Relaxed structures: Pm-3m VIr3(100) on Fm-3m NdSe(100)

5 cells of VIr3(100) on 4 of NdSe(100), with [02-1] along [011]; the film is strained by −0.9% and −0.9% in the plane and +0.7% along its normal. The learned potential PET-MAD placed the film on the substrate, for up to three pairs of terminations. DFT then relaxed up to 6 Å on each side of the interface, with the rest of the substrate held and the rest of the film rigid, and the same atoms of each slab alone.

The interface (60 Ir, 16 Nd, 16 Se and 20 V atoms), relaxed in r2SCAN+rVV10:
112
Lattice="8.4233 0 0 0 8.4233 0 0 0 40.32" pbc="T T F"
Se -0.001 0.007 7.377
Se 4.211 0.007 7.377
Se -0.001 4.219 7.377
Se 4.211 4.219 7.377
Nd 2.104 2.113 7.696
Nd 6.316 2.113 7.696
Nd 2.104 6.325 7.696
Nd 6.316 6.325 7.696
Nd 0 0.003 10.569
Nd 4.211 0.003 10.569
Se 2.106 2.109 10.609
Se 6.317 2.109 10.609
Nd 0 4.214 10.569
Nd 4.211 4.214 10.569
Se 2.106 6.321 10.609
Se 6.317 6.321 10.609
Nd 2.107 2.107 13.5
Nd 6.316 2.109 13.502
Nd 2.104 6.321 13.464
Nd 6.319 6.318 13.5
Se 4.213 0.004 13.663
Se 8.419 0.005 13.662
Se -0.001 4.21 13.662
Se 4.213 4.214 13.663
Se 2.097 6.323 16.304
Se 6.31 2.111 16.396
Se 2.113 2.109 16.549
Se 6.326 6.32 16.549
Nd 0.024 4.208 17.017
Nd 4.21 4.253 17.022
Nd 0.004 8.415 17.017
Nd 4.185 8.414 17.021
Ir 2.115 2.048 19.425
Ir 6.327 6.26 19.425
Ir 7.17 0.385 19.588
Ir 4.663 1.202 19.59
Ir 7.992 2.895 19.58
Ir 5.477 3.714 19.581
Ir 2.938 4.576 19.577
Ir 0.434 5.432 19.579
Ir 3.797 7.084 19.568
Ir 1.286 7.939 19.57
V 2.969 0.376 21.278
V 1.255 3.718 21.287
V 4.656 5.402 21.279
V 7.998 7.116 21.285
Ir 0.474 1.203 21.367
V 6.329 2.049 21.384
Ir 3.756 2.89 21.37
Ir 7.167 4.617 21.367
Ir 2.118 6.261 21.399
Ir 5.479 7.898 21.37
Ir 7.169 0.367 23.284
Ir 4.645 1.204 23.286
Ir 2.114 2.047 23.32
Ir 8.007 2.89 23.284
Ir 5.482 3.728 23.286
Ir 2.958 4.574 23.313
Ir 0.429 5.414 23.31
Ir 6.326 6.259 23.32
Ir 3.799 7.103 23.313
Ir 1.269 7.944 23.311
V 2.957 0.363 25.194
Ir 0.429 1.205 25.194
V 6.326 2.047 25.194
Ir 3.799 2.89 25.194
V 1.272 3.732 25.194
Ir 7.168 4.574 25.194
V 4.641 5.417 25.194
Ir 2.114 6.259 25.194
V 8.01 7.101 25.194
Ir 5.484 7.944 25.194
Ir 7.168 0.363 27.107
Ir 4.641 1.205 27.107
Ir 2.114 2.047 27.107
Ir 8.01 2.89 27.107
Ir 5.484 3.732 27.107
Ir 2.957 4.574 27.107
Ir 0.429 5.417 27.107
Ir 6.326 6.259 27.107
Ir 3.799 7.101 27.107
Ir 1.272 7.944 27.107
V 2.959 0.361 28.95
Ir 0.429 1.202 29.03
V 6.329 2.046 28.95
Ir 3.798 2.887 29.03
V 1.275 3.73 28.95
Ir 7.167 4.571 29.03
V 4.644 5.415 28.95
Ir 2.113 6.256 29.03
V 8.013 7.1 28.95
Ir 5.483 7.941 29.03
Ir 7.169 0.359 30.959
Ir 4.641 1.202 30.958
Ir 2.115 2.044 30.959
Ir 8.01 2.887 30.958
Ir 5.484 3.729 30.959
Ir 2.956 4.572 30.958
Ir 0.43 5.413 30.959
Ir 6.326 6.256 30.958
Ir 3.8 7.098 30.959
Ir 1.272 7.941 30.958
V 2.962 0.362 32.747
V 6.331 2.047 32.747
V 1.277 3.731 32.747
V 4.647 5.416 32.747
V 8.016 7.101 32.747
Ir 0.43 1.202 32.848
Ir 3.799 2.886 32.848
Ir 7.169 4.571 32.848
Ir 2.115 6.256 32.848
Ir 5.484 7.94 32.848

The strained slab of Pm-3m VIr3(100) alone (60 Ir and 20 V atoms), relaxed in r2SCAN+rVV10:
80
Lattice="8.4233 0 0 0 8.4233 0 0 0 26.88" pbc="T T F"
Ir 7.168 0.363 6.798
Ir 4.64 1.206 6.798
Ir 2.114 2.047 6.798
Ir 8.01 2.89 6.798
Ir 5.483 3.732 6.798
Ir 2.956 4.575 6.798
Ir 0.429 5.417 6.798
Ir 6.325 6.26 6.798
Ir 3.798 7.101 6.798
Ir 1.271 7.944 6.798
V 2.956 0.363 8.473
V 6.325 2.048 8.473
V 1.271 3.732 8.473
V 4.641 5.417 8.473
V 8.01 7.102 8.473
Ir 0.429 1.206 8.626
Ir 3.798 2.891 8.626
Ir 7.167 4.575 8.626
Ir 2.113 6.26 8.626
Ir 5.483 7.944 8.626
Ir 7.168 0.363 10.534
Ir 4.64 1.206 10.534
Ir 2.114 2.048 10.534
Ir 8.01 2.89 10.534
Ir 5.483 3.733 10.534
Ir 2.956 4.575 10.534
Ir 0.429 5.417 10.534
Ir 6.325 6.26 10.534
Ir 3.798 7.102 10.534
Ir 1.271 7.944 10.534
V 2.956 0.363 12.42
Ir 0.429 1.206 12.42
V 6.325 2.048 12.42
Ir 3.798 2.89 12.42
V 1.271 3.733 12.42
Ir 7.168 4.575 12.42
V 4.641 5.417 12.42
Ir 2.114 6.26 12.42
V 8.01 7.102 12.42
Ir 5.483 7.944 12.42
Ir 7.168 0.363 14.333
Ir 4.641 1.206 14.333
Ir 2.114 2.048 14.333
Ir 8.01 2.89 14.333
Ir 5.483 3.733 14.333
Ir 2.956 4.575 14.333
Ir 0.429 5.417 14.333
Ir 6.325 6.26 14.333
Ir 3.798 7.102 14.333
Ir 1.271 7.944 14.333
V 2.959 0.362 16.176
V 6.328 2.046 16.176
V 1.274 3.731 16.176
V 4.644 5.416 16.176
V 8.013 7.1 16.176
Ir 0.428 1.203 16.256
Ir 3.797 2.887 16.256
Ir 7.167 4.572 16.256
Ir 2.113 6.257 16.256
Ir 5.482 7.941 16.256
Ir 7.168 0.36 18.186
Ir 4.64 1.203 18.184
Ir 2.114 2.045 18.186
Ir 8.01 2.887 18.184
Ir 5.484 3.729 18.186
Ir 2.956 4.572 18.184
Ir 0.43 5.414 18.186
Ir 6.325 6.257 18.184
Ir 3.799 7.099 18.186
Ir 1.271 7.941 18.184
V 2.961 0.363 19.973
V 6.331 2.047 19.973
V 1.277 3.732 19.973
V 4.646 5.417 19.973
V 8.015 7.101 19.973
Ir 0.429 1.202 20.074
Ir 3.799 2.887 20.074
Ir 7.168 4.571 20.074
Ir 2.114 6.256 20.074
Ir 5.483 7.941 20.074

The interface (60 Ir, 16 Nd, 16 Se and 20 V atoms), relaxed in r2SCAN+rVV10:
112
Lattice="8.4233 0 0 0 8.4233 0 0 0 38.4" pbc="T T F"
Se -0.001 0.007 6.68
Se 4.211 0.007 6.68
Se -0.001 4.219 6.68
Se 4.211 4.219 6.68
Nd 2.104 2.113 6.999
Nd 6.316 2.113 6.999
Nd 2.104 6.325 6.999
Nd 6.316 6.325 6.999
Nd 0 0.003 9.872
Nd 4.211 0.003 9.872
Se 2.106 2.109 9.912
Se 6.317 2.109 9.912
Nd 0 4.214 9.872
Nd 4.211 4.214 9.872
Se 2.106 6.321 9.912
Se 6.317 6.321 9.912
Se 0.003 0.003 12.823
Se 0.004 4.215 12.792
Se 4.215 4.214 12.823
Se 4.215 0.003 12.913
Nd 2.117 2.104 12.873
Nd 6.317 2.101 12.873
Nd 2.113 6.329 12.873
Nd 6.313 6.324 12.873
Nd 0.007 0.003 15.818
Nd 0.007 4.214 15.773
Nd 4.219 4.215 15.818
Nd 4.219 0.002 15.912
Se 2.114 2.143 15.918
Se 6.359 2.108 15.918
Se 2.078 6.321 15.916
Se 6.324 6.285 15.916
Ir 1.708 0.821 18.248
Ir 5.04 2.518 18.248
Ir 3.404 5.913 18.249
Ir 6.736 7.609 18.249
V 7.565 1.756 18.361
V 2.468 3.346 18.361
V 5.975 5.084 18.36
V 0.879 6.673 18.36
Ir 0.01 4.215 18.458
V 4.222 0.003 18.647
Ir 0.01 0.003 20.126
Ir 4.222 4.215 20.126
Ir 5.946 0.842 20.204
Ir 3.383 1.727 20.204
Ir 0.854 2.5 20.218
Ir 6.719 3.371 20.218
Ir 1.725 5.059 20.218
Ir 7.59 5.93 20.218
Ir 5.06 6.703 20.204
Ir 2.498 7.588 20.204
Ir 1.69 0.841 22.141
Ir 5.059 2.535 22.141
Ir 0.01 4.215 22.134
Ir 3.384 5.895 22.141
Ir 6.753 7.589 22.141
V 4.222 0.003 22.185
V 7.598 1.689 22.197
V 2.536 3.38 22.197
V 5.908 5.051 22.197
V 0.846 6.741 22.197
Ir 0.01 0.003 24.053
Ir 5.907 0.846 24.053
Ir 3.38 1.688 24.053
Ir 0.853 2.53 24.053
Ir 6.749 3.373 24.053
Ir 4.222 4.215 24.053
Ir 1.695 5.057 24.053
Ir 7.591 5.9 24.053
Ir 5.064 6.742 24.053
Ir 2.537 7.584 24.053
V 4.222 0.003 25.965
Ir 1.695 0.846 25.965
V 7.591 1.688 25.965
Ir 5.064 2.53 25.965
V 2.537 3.373 25.965
Ir 0.01 4.215 25.965
V 5.907 5.057 25.965
Ir 3.38 5.9 25.965
V 0.853 6.742 25.965
Ir 6.749 7.584 25.965
Ir 0.011 0.003 27.856
Ir 5.905 0.846 27.856
Ir 3.38 1.687 27.856
Ir 0.851 2.53 27.856
Ir 6.749 3.372 27.856
Ir 4.221 4.215 27.856
Ir 1.695 5.056 27.856
Ir 7.59 5.899 27.856
Ir 5.065 6.741 27.856
Ir 2.536 7.584 27.856
V 4.224 0.001 29.838
Ir 1.695 0.845 29.786
V 7.593 1.686 29.838
Ir 5.064 2.53 29.786
V 2.539 3.371 29.838
Ir 0.01 4.215 29.786
V 5.908 5.055 29.838
Ir 3.379 5.899 29.786
V 0.854 6.74 29.838
Ir 6.749 7.584 29.786
Ir 0.013 0 31.582
Ir 5.909 0.846 31.582
Ir 3.382 1.685 31.582
Ir 0.856 2.53 31.582
Ir 6.751 3.369 31.582
Ir 4.225 4.215 31.582
Ir 1.697 5.054 31.582
Ir 7.594 5.899 31.582
Ir 5.067 6.738 31.582
Ir 2.54 7.584 31.582

The strained slab of Pm-3m VIr3(100) alone (60 Ir and 20 V atoms), relaxed in r2SCAN+rVV10:
80
Lattice="8.4233 0 0 0 8.4233 0 0 0 26.88" pbc="T T F"
V 4.224 0.005 6.879
Ir 1.697 0.847 6.861
V 7.594 1.69 6.879
Ir 5.066 2.531 6.861
V 2.54 3.374 6.879
Ir 0.012 4.216 6.861
V 5.909 5.059 6.879
Ir 3.382 5.901 6.861
V 0.855 6.743 6.879
Ir 6.751 7.585 6.861
Ir 0.012 0.005 8.712
Ir 5.909 0.847 8.712
Ir 3.382 1.689 8.712
Ir 0.855 2.532 8.712
Ir 6.751 3.374 8.712
Ir 4.224 4.216 8.712
Ir 1.697 5.059 8.712
Ir 7.593 5.901 8.712
Ir 5.066 6.743 8.712
Ir 2.539 7.586 8.712
Ir 1.697 0.847 10.638
Ir 5.066 2.531 10.638
Ir 0.012 4.216 10.638
Ir 3.381 5.901 10.638
Ir 6.751 7.585 10.638
V 4.224 0.005 10.672
V 7.594 1.69 10.672
V 2.54 3.374 10.672
V 5.909 5.059 10.672
V 0.855 6.744 10.672
Ir 0.012 0.005 12.546
Ir 5.909 0.847 12.546
Ir 3.382 1.689 12.546
Ir 0.855 2.532 12.546
Ir 6.751 3.374 12.546
Ir 4.224 4.216 12.546
Ir 1.697 5.059 12.546
Ir 7.593 5.901 12.546
Ir 5.066 6.743 12.546
Ir 2.539 7.586 12.546
V 4.224 0.005 14.459
Ir 1.697 0.847 14.459
V 7.593 1.689 14.459
Ir 5.066 2.532 14.459
V 2.539 3.374 14.459
Ir 0.012 4.216 14.459
V 5.909 5.059 14.459
Ir 3.382 5.901 14.459
V 0.855 6.743 14.459
Ir 6.751 7.586 14.459
Ir 0.013 0.004 16.35
Ir 5.907 0.847 16.35
Ir 3.382 1.689 16.35
Ir 0.854 2.532 16.35
Ir 6.751 3.373 16.35
Ir 4.223 4.216 16.35
Ir 1.698 5.058 16.35
Ir 7.592 5.901 16.35
Ir 5.067 6.743 16.35
Ir 2.538 7.586 16.35
V 4.226 0.003 18.332
Ir 1.697 0.847 18.28
V 7.595 1.687 18.332
Ir 5.066 2.531 18.28
V 2.541 3.372 18.332
Ir 0.012 4.216 18.28
V 5.911 5.057 18.332
Ir 3.381 5.901 18.28
V 0.857 6.741 18.332
Ir 6.751 7.585 18.28
Ir 0.015 0.001 20.075
Ir 5.912 0.847 20.075
Ir 3.384 1.686 20.075
Ir 0.858 2.532 20.075
Ir 6.753 3.371 20.075
Ir 4.227 4.216 20.075
Ir 1.7 5.055 20.075
Ir 7.596 5.901 20.075
Ir 5.069 6.74 20.075
Ir 2.542 7.586 20.075
